Relaxed point defects in Co2Ir (Cm)

Each is one defect in a periodic cell, named by the atoms that it adds and removes. Nearby atoms may have rearranged, and its site needn't be the most stable one. Unless it was free, the lattice is the bulk crystal's, which may come from another functional.

Ge in place of one Co atom (Co39GeIr20, net moment 84 μB), relaxed in r2SCAN:
60
Lattice="-3.1958 6.5951 -5.8848 -6.3916 0 -11.7695 -9.4062 0 0.0154" pbc="T T T"
Ir -11.044 5.264 -15.963
Co -8.506 5.254 -15.631
Co -14.692 2.634 -14.046
Co -9.982 3.866 -14.048
Co -14.69 5.269 -14.045
Co -12.129 2.629 -13.709
Co -16.822 3.921 -13.695
Co -12.184 5.25 -13.694
Ir -13.656 1.32 -12.118
Ir -8.944 2.623 -12.105
Ir -13.661 3.952 -12.119
Ir -8.955 5.26 -12.131
Co -6.388 0 -11.761
Co -11.089 1.317 -11.767
Co -11.1 3.934 -11.757
Co -6.393 5.271 -11.766
Co -15.794 2.634 -11.748
Ir -12.553 0 -10.095
Ir -7.849 1.331 -10.078
Ir -12.558 2.641 -10.087
Ir -7.862 3.974 -10.108
Ir -12.56 5.277 -10.09
Co -10.055 0 -9.712
Co -5.31 1.342 -9.746
Co -10.056 2.648 -9.715
Co -5.356 3.965 -9.725
Co -10.06 5.281 -9.717
Ge -6.794 0 -8.168
Co -11.494 1.326 -8.16
Co -6.786 2.729 -8.163
Co -11.496 3.961 -8.161
Co -6.79 5.291 -8.16
Co -13.56 0 -7.802
Co -8.988 1.345 -7.809
Co -13.626 2.674 -7.81
Co -8.933 3.966 -7.824
Co -13.636 5.284 -7.814
Ir -10.468 0 -6.228
Ir -5.759 1.335 -6.247
Ir -10.465 2.643 -6.234
Ir -5.748 3.972 -6.22
Ir -10.46 5.275 -6.233
Co -7.929 0 -5.859
Co -3.198 1.324 -5.881
Co -7.904 2.662 -5.872
Co -12.598 3.961 -5.864
Co -7.894 5.278 -5.883
Ir -4.67 0 -4.218
Ir -9.364 1.318 -4.205
Ir -4.666 2.621 -4.223
Ir -9.363 3.954 -4.202
Co -2.158 0 -3.834
Co -6.865 1.314 -3.832
Co -2.16 2.63 -3.84
Co -6.86 3.947 -3.83
Co -8.307 0 -2.268
Co -3.594 1.305 -2.275
Co -5.736 0 -1.937
Co -10.44 1.311 -1.929
Ir -2.549 0 -0.335

Ge in place of one Ir atom (Co40GeIr19, net moment 85.5 μB), relaxed in r2SCAN:
60
Lattice="-3.1958 6.5951 -5.8848 -6.3916 0 -11.7695 -9.4062 0 0.0154" pbc="T T T"
Ir -11.048 5.275 -15.98
Co -8.538 5.281 -15.608
Co -14.695 2.632 -14.058
Co -9.999 3.963 -14.048
Co -14.693 5.288 -14.038
Co -12.129 2.643 -13.711
Co -16.817 3.964 -13.695
Co -12.098 5.28 -13.705
Ir -13.654 1.337 -12.121
Ir -8.948 2.64 -12.127
Ir -13.654 3.977 -12.116
Ir -8.946 5.277 -12.125
Co -11.089 1.322 -11.758
Co -6.392 2.642 -11.772
Co -11.085 3.954 -11.754
Co -6.391 5.298 -11.752
Co -15.787 0.002 -11.745
Ir -12.547 0.002 -10.087
Ir -7.852 1.325 -10.095
Ir -12.555 2.639 -10.088
Ir -7.847 3.963 -10.101
Ir -12.551 5.273 -10.079
Co -10.044 0.002 -9.723
Co -5.342 1.319 -9.723
Co -10.044 2.641 -9.713
Co -5.347 3.947 -9.711
Co -10.051 5.286 -9.708
Co -6.797 0.002 -8.161
Co -11.497 1.313 -8.154
Co -6.803 2.637 -8.163
Co -11.499 3.968 -8.173
Co -6.792 5.278 -8.162
Co -13.643 0.002 -7.821
Co -8.902 1.321 -7.821
Co -13.621 2.636 -7.809
Co -8.934 3.958 -7.826
Co -13.631 5.281 -7.806
Ge -10.441 0.003 -6.211
Ir -5.75 1.323 -6.24
Ir -10.458 2.623 -6.232
Ir -5.753 3.959 -6.242
Ir -10.458 5.264 -6.236
Co -7.883 0.002 -5.888
Co -3.196 1.302 -5.867
Co -7.889 2.645 -5.869
Co -3.196 3.958 -5.887
Co -7.894 5.277 -5.873
Ir -4.658 0.002 -4.209
Ir -9.355 1.326 -4.194
Ir -4.651 2.637 -4.216
Ir -9.36 3.96 -4.204
Co -2.173 0.002 -3.8
Co -6.855 1.314 -3.823
Co -2.151 2.652 -3.826
Co -6.849 3.959 -3.828
Co -8.305 0.002 -2.27
Co -3.597 1.322 -2.277
Co -5.73 0.003 -1.924
Co -10.435 1.319 -1.921
Ir -2.553 0.002 -0.352
